Relaxed structures from a DFT study of C2 adsorbed on Ru(0001) precovered with 5.9 N per nm²

They can include metastable forms and reference structures, such as a clean host or a free molecule. Learned potentials proposed many of the starting structures, and made any amorphous part.

A slab (C2N6Ru64), relaxed in rev-vdW-DF2 with the first 32 atoms held:
72
Lattice="10.8425 0 0 -5.4212 9.3898 0 0 0 20" pbc="T T F"
Ru 0 1.565 6
Ru 2.711 1.565 6
Ru 5.421 1.565 6
Ru 8.132 1.565 6
Ru -1.355 3.912 6
Ru 1.355 3.912 6
Ru 4.066 3.912 6
Ru 6.777 3.912 6
Ru -2.711 6.26 6
Ru 0 6.26 6
Ru 2.711 6.26 6
Ru 5.421 6.26 6
Ru -4.066 8.607 6
Ru -1.355 8.607 6
Ru 1.355 8.607 6
Ru 4.066 8.607 6
Ru 1.355 0.783 8.138
Ru 4.066 0.783 8.138
Ru 6.777 0.783 8.138
Ru 9.487 0.783 8.138
Ru 0 3.13 8.138
Ru 2.711 3.13 8.138
Ru 5.421 3.13 8.138
Ru 8.132 3.13 8.138
Ru -1.355 5.477 8.138
Ru 1.355 5.477 8.138
Ru 4.066 5.477 8.138
Ru 6.777 5.477 8.138
Ru -2.711 7.825 8.138
Ru 0 7.825 8.138
Ru 2.711 7.825 8.138
Ru 5.421 7.825 8.138
Ru -1.363 3.913 10.246
Ru 5.424 6.243 10.25
Ru -1.358 8.635 10.233
Ru 5.402 1.549 10.283
Ru -0.003 1.574 10.289
Ru 2.722 1.557 10.261
Ru 8.122 1.566 10.262
Ru 1.359 3.917 10.271
Ru 4.063 3.925 10.304
Ru 6.795 3.898 10.298
Ru -2.714 6.223 10.287
Ru 0 6.232 10.289
Ru 2.72 6.25 10.252
Ru -4.083 8.633 10.252
Ru 1.363 8.646 10.271
Ru 4.069 8.585 10.285
Ru -2.699 7.823 12.287
Ru -0.024 7.835 12.297
Ru 9.546 0.706 12.396
Ru 1.272 0.787 12.396
Ru 0.051 3.159 12.389
Ru 2.679 3.158 12.394
Ru 5.432 3.159 12.405
Ru 1.356 5.458 12.385
Ru 6.786 5.452 12.403
Ru 2.671 7.863 12.373
Ru 5.465 7.892 12.378
Ru 6.795 0.775 12.461
Ru 8.141 3.16 12.488
Ru 4.065 5.459 12.472
Ru -1.353 5.576 12.549
Ru 4.035 0.727 12.635
N 8.251 1.466 13.52
N 2.509 1.681 13.543
N -1.242 3.916 13.523
N 2.621 6.316 13.49
N 5.52 6.308 13.487
N 5.474 1.709 13.565
C -1.377 8.439 13.841
C -1.37 7.102 13.875

A slab (C2N6Ru64), relaxed in rev-vdW-DF2 with the first 32 atoms held:
72
Lattice="10.8425 0 0 -5.4212 9.3898 0 0 0 20" pbc="T T F"
Ru 0 1.565 6
Ru 2.711 1.565 6
Ru 5.421 1.565 6
Ru 8.132 1.565 6
Ru -1.355 3.912 6
Ru 1.355 3.912 6
Ru 4.066 3.912 6
Ru 6.777 3.912 6
Ru -2.711 6.26 6
Ru 0 6.26 6
Ru 2.711 6.26 6
Ru 5.421 6.26 6
Ru -4.066 8.607 6
Ru -1.355 8.607 6
Ru 1.355 8.607 6
Ru 4.066 8.607 6
Ru 1.355 0.783 8.138
Ru 4.066 0.783 8.138
Ru 6.777 0.783 8.138
Ru 9.487 0.783 8.138
Ru 0 3.13 8.138
Ru 2.711 3.13 8.138
Ru 5.421 3.13 8.138
Ru 8.132 3.13 8.138
Ru -1.355 5.477 8.138
Ru 1.355 5.477 8.138
Ru 4.066 5.477 8.138
Ru 6.777 5.477 8.138
Ru -2.711 7.825 8.138
Ru 0 7.825 8.138
Ru 2.711 7.825 8.138
Ru 5.421 7.825 8.138
Ru -1.357 3.917 10.232
Ru -1.355 8.634 10.238
Ru 0.001 1.578 10.285
Ru 2.735 1.557 10.27
Ru 5.399 1.557 10.27
Ru 8.133 1.573 10.287
Ru 1.345 3.914 10.279
Ru 4.066 3.911 10.305
Ru 6.784 3.913 10.28
Ru -2.71 6.23 10.276
Ru 0.001 6.229 10.274
Ru 2.714 6.266 10.251
Ru 5.419 6.268 10.251
Ru -4.089 8.626 10.27
Ru 1.373 8.629 10.272
Ru 4.068 8.592 10.251
Ru -2.695 7.815 12.289
Ru -0.019 7.809 12.291
Ru 1.312 0.793 12.386
Ru 6.823 0.791 12.389
Ru 9.489 0.806 12.378
Ru 0.022 3.129 12.397
Ru 8.112 3.129 12.394
Ru 2.675 3.157 12.396
Ru 5.453 3.159 12.394
Ru 1.347 5.455 12.388
Ru 6.789 5.451 12.392
Ru 4.064 5.426 12.478
Ru 2.659 7.853 12.467
Ru 5.471 7.852 12.47
Ru 4.064 0.718 12.648
Ru -1.359 5.558 12.557
N 2.535 1.667 13.54
N 5.597 1.664 13.536
N -1.352 3.839 13.487
N 2.599 6.194 13.535
N 5.536 6.191 13.532
N 4.066 8.726 13.519
C -1.356 8.425 13.849
C -1.362 7.088 13.877

A slab (C2N6Ru64), relaxed in rev-vdW-DF2 with the first 32 atoms held:
72
Lattice="10.8425 0 0 -5.4212 9.3898 0 0 0 20" pbc="T T F"
Ru 0 1.565 6
Ru 2.711 1.565 6
Ru 5.421 1.565 6
Ru 8.132 1.565 6
Ru -1.355 3.912 6
Ru 1.355 3.912 6
Ru 4.066 3.912 6
Ru 6.777 3.912 6
Ru -2.711 6.26 6
Ru 0 6.26 6
Ru 2.711 6.26 6
Ru 5.421 6.26 6
Ru -4.066 8.607 6
Ru -1.355 8.607 6
Ru 1.355 8.607 6
Ru 4.066 8.607 6
Ru 1.355 0.783 8.138
Ru 4.066 0.783 8.138
Ru 6.777 0.783 8.138
Ru 9.487 0.783 8.138
Ru 0 3.13 8.138
Ru 2.711 3.13 8.138
Ru 5.421 3.13 8.138
Ru 8.132 3.13 8.138
Ru -1.355 5.477 8.138
Ru 1.355 5.477 8.138
Ru 4.066 5.477 8.138
Ru 6.777 5.477 8.138
Ru -2.711 7.825 8.138
Ru 0 7.825 8.138
Ru 2.711 7.825 8.138
Ru 5.421 7.825 8.138
Ru -4.075 8.618 10.221
Ru -1.359 8.611 10.233
Ru 1.374 8.618 10.239
Ru 2.723 1.545 10.291
Ru -0.003 1.584 10.305
Ru 5.422 1.571 10.279
Ru 8.12 1.579 10.261
Ru -1.372 3.913 10.278
Ru 1.352 3.914 10.265
Ru 4.052 3.91 10.29
Ru 6.784 3.898 10.26
Ru 0.002 6.222 10.299
Ru -2.698 6.253 10.319
Ru 2.704 6.259 10.252
Ru 5.428 6.264 10.263
Ru 4.071 8.603 10.281
Ru 0.013 7.838 12.286
Ru 6.744 0.728 12.385
Ru 1.329 0.818 12.391
Ru 9.501 0.76 12.387
Ru 2.769 3.038 12.406
Ru 5.325 3.117 12.403
Ru 4.125 5.493 12.383
Ru 6.722 5.499 12.387
Ru -2.731 7.829 12.407
Ru 5.399 7.812 12.368
Ru 2.71 7.867 12.368
Ru 4.121 0.789 12.457
Ru -0.001 3.145 12.458
Ru 8.101 3.137 12.512
Ru 1.387 5.492 12.466
Ru -1.337 5.599 12.64
N 8.12 1.379 13.506
N 1.477 3.833 13.514
N 6.587 4.006 13.522
N 2.823 6.343 13.479
N -4.181 8.651 13.479
N -1.328 3.957 13.6
C -1.228 8.61 13.803
C -1.285 7.252 13.866

A slab (N6Ru64), relaxed in rev-vdW-DF2 with the first 32 atoms held:
70
Lattice="10.8425 0 0 -5.4212 9.3898 0 0 0 20" pbc="T T F"
Ru 0 1.565 6
Ru 2.711 1.565 6
Ru 5.421 1.565 6
Ru 8.132 1.565 6
Ru -1.355 3.912 6
Ru 1.355 3.912 6
Ru 4.066 3.912 6
Ru 6.777 3.912 6
Ru -2.711 6.26 6
Ru 0 6.26 6
Ru 2.711 6.26 6
Ru 5.421 6.26 6
Ru -4.066 8.607 6
Ru -1.355 8.607 6
Ru 1.355 8.607 6
Ru 4.066 8.607 6
Ru 1.355 0.783 8.138
Ru 4.066 0.783 8.138
Ru 6.777 0.783 8.138
Ru 9.487 0.783 8.138
Ru 0 3.13 8.138
Ru 2.711 3.13 8.138
Ru 5.421 3.13 8.138
Ru 8.132 3.13 8.138
Ru -1.355 5.477 8.138
Ru 1.355 5.477 8.138
Ru 4.066 5.477 8.138
Ru 6.777 5.477 8.138
Ru -2.711 7.825 8.138
Ru 0 7.825 8.138
Ru 2.711 7.825 8.138
Ru 5.421 7.825 8.138
Ru -1.353 3.916 10.226
Ru 4.067 8.596 10.245
Ru 0 1.568 10.288
Ru 2.723 1.558 10.255
Ru 5.414 1.554 10.257
Ru 8.138 1.564 10.288
Ru 1.345 3.918 10.284
Ru 4.066 3.914 10.319
Ru 6.787 3.916 10.283
Ru -2.708 6.251 10.28
Ru 0.003 6.251 10.281
Ru 2.723 6.26 10.256
Ru 5.413 6.26 10.256
Ru -4.07 8.604 10.295
Ru -1.354 8.627 10.289
Ru 1.359 8.605 10.295
Ru -2.66 7.806 12.327
Ru -0.049 7.804 12.328
Ru 1.318 0.768 12.384
Ru 6.818 0.768 12.385
Ru 9.49 0.809 12.385
Ru 0.017 3.124 12.39
Ru 8.119 3.128 12.387
Ru 2.671 3.159 12.392
Ru 5.459 3.157 12.391
Ru 1.324 5.459 12.388
Ru 6.814 5.458 12.386
Ru -1.356 5.564 12.397
Ru 4.063 0.73 12.475
Ru 4.065 5.426 12.484
Ru 2.664 7.848 12.473
Ru 5.468 7.849 12.474
N -1.351 3.946 13.438
N 2.612 1.597 13.48
N 5.523 1.589 13.476
N 2.593 6.192 13.531
N 5.545 6.189 13.525
N 4.066 8.73 13.525
